Relaxed surfaces of SSe8 (P1)

Miller indices refer to the conventional cell with roughly a = 6.7 Å, b = 6.7 Å, c = 6.7 Å, alpha = 71.0°, beta = 72.2°, gamma = 72.2°. A slab's termination, or an adsorbate's site, needn't be the most stable one. Unless it was free, the lattice is the bulk crystal's, which may come from another functional.

A (10-1) slab (3 S and 24 Se atoms), relaxed in r2SCAN with the first 9 atoms held:
27
Lattice="6.6877 0 0 2.4663 9.9403 0 0 0 23.5347" pbc="T T F"
Se 1.205 1.362 10.893
Se 7.355 7.96 10.937
S 4.331 4.7 11.051
Se 1.02 3.566 11.749
Se 4.114 6.808 11.745
Se 4.631 0.212 11.795
Se 2.407 0.242 12.605
Se 5.498 3.631 12.62
Se 1.912 6.881 12.642
Se 5.792 6.304 6.939
Se 2.818 2.979 6.984
S 8.92 9.652 7.098
Se 6.21 1.801 7.81
Se 2.502 5.149 7.833
Se 5.573 8.493 7.785
Se 6.961 5.17 8.646
Se 4.004 1.868 8.697
Se 3.369 8.559 8.667
Se 5.783 6.367 14.841
Se 2.796 3.024 14.87
S 8.915 9.713 14.99
Se 6.243 1.874 15.715
Se 2.519 5.212 15.745
Se 5.578 8.559 15.734
Se 6.988 5.252 16.54
Se 4.049 1.979 16.579
Se 3.376 8.658 16.567

A (1-10) slab (3 S and 24 Se atoms), relaxed in r2SCAN with the first 9 atoms held:
27
Lattice="6.6494 0 0 -2.4265 9.9805 0 0 0 23.5303" pbc="T T F"
Se 4.876 2.004 10.93
Se -1.238 8.645 10.9
S 1.888 5.267 11.036
Se 0.994 8.644 11.706
Se 0.437 2.031 11.786
Se 3.986 5.323 11.786
Se 3.686 0.835 12.611
Se 0.676 4.251 12.607
Se 4.237 7.529 12.631
Se 3.273 3.63 6.949
Se 0.321 6.957 6.969
S 6.398 0.261 7.079
Se 1.832 0.348 7.834
Se 5.486 3.668 7.76
Se 2.519 7.03 7.812
Se 2.076 2.559 8.677
Se -0.889 5.84 8.659
Se 2.749 9.244 8.651
Se 3.324 3.655 14.859
Se 0.386 6.988 14.865
S 6.467 0.269 14.977
Se 5.556 3.658 15.675
Se 1.908 0.323 15.75
Se 2.585 7.036 15.766
Se -0.786 5.819 16.55
Se 2.175 2.517 16.581
Se 2.847 9.246 16.555

A (01-1) slab (3 S and 24 Se atoms), relaxed in r2SCAN with the first 9 atoms held:
27
Lattice="6.7239 0 0 2.6555 10.0668 0 0 0 23.3917" pbc="T T F"
Se 2.472 0.253 10.822
Se 5.545 3.583 10.886
Se 1.998 6.876 10.864
Se 2.268 2.444 11.713
S 5.306 5.647 11.691
Se 8.531 9.086 11.7
Se 6.305 9.143 12.505
Se 6.78 2.449 12.569
Se 3.252 5.762 12.551
Se 4.07 1.867 6.99
Se 7.185 5.286 6.958
Se 3.529 8.655 7.024
S 0.609 0.626 7.833
Se 3.839 4.065 7.789
Se 6.933 7.466 7.811
Se 1.626 4.122 8.646
Se 5.27 0.738 8.687
Se 4.728 7.485 8.694
Se 4.048 1.839 14.732
Se 7.175 5.28 14.708
Se 3.506 8.601 14.744
S 0.627 0.6 15.56
Se 3.863 4.044 15.594
Se 6.944 7.459 15.623
Se 5.32 0.763 16.414
Se 1.65 4.136 16.385
Se 4.736 7.502 16.439

A (201) slab (8 S and 64 Se atoms), relaxed in r2SCAN with the first 18 atoms held:
72
Lattice="12.9483 0 0 -2.3479 13.1676 0 0 0 26.2747" pbc="T T F"
S 9.772 4.442 12.692
S 8.598 11.026 12.692
Se 1.833 0.065 12.784
Se 5.699 2.298 12.773
Se 0.659 6.649 12.784
Se 4.525 8.881 12.773
Se 11.803 3.619 13.099
Se 2.831 5.772 13.15
Se 10.629 10.203 13.099
Se 1.657 12.356 13.15
Se 7.885 1.467 13.175
Se 6.711 8.05 13.175
Se 11.419 1.306 13.484
Se 6.372 5.731 13.505
Se 10.245 7.89 13.484
Se 5.198 12.315 13.505
Se 2.425 3.463 13.552
Se 1.251 10.047 13.552
Se 5.277 7.929 7.038
Se 10.289 3.591 7.064
Se 0.292 12.362 7.05
Se 9.231 1.505 7.314
Se -0.373 3.311 7.308
Se 4.251 5.824 7.289
Se 7.563 7.687 7.327
Se -0.874 10.329 7.271
Se 2.555 11.96 7.306
S 4.101 5.583 9.467
Se 9.06 1.229 9.632
Se -1.135 10.066 9.581
S 2.866 12.179 9.552
Se -0.084 3.466 9.706
Se 7.824 7.828 9.726
Se 4.814 11.253 9.864
Se 2.045 2.552 9.952
Se 6.093 4.765 10.042
Se 9.933 6.869 9.954
Se 11.217 0.358 10.103
Se 1.005 9.203 10.125
Se 1.757 0.239 10.428
Se 5.668 2.474 10.422
Se 0.625 6.9 10.442
Se 4.449 8.958 10.416
Se 9.574 4.566 10.487
Se 8.452 11.229 10.489
Se 11.549 1.153 15.837
S 2.537 3.293 15.762
Se 6.505 5.514 15.846
Se 10.225 7.733 15.837
S 1.477 9.878 15.754
Se 5.161 12.112 15.851
Se 3.524 9.094 16.125
Se 0.787 0.335 16.192
Se 8.686 4.677 16.183
Se 4.551 2.456 16.274
Se -0.565 6.897 16.4
Se 7.297 11.22 16.412
Se 4.267 0.165 16.577
Se -0.754 4.598 16.638
Se 8.326 2.402 16.745
Se 3.193 6.803 16.667
Se 6.976 8.945 16.729
Se -1.858 11.2 16.652
S 8.667 2.484 18.924
Se 3.967 0.065 18.977
Se 11.803 4.408 19.013
Se 3.471 6.918 18.99
S 6.583 8.866 18.982
Se -1.553 11.182 18.97
Se 10.851 2.308 19.227
Se 0.783 11.094 19.226
Se 5.807 6.86 19.285
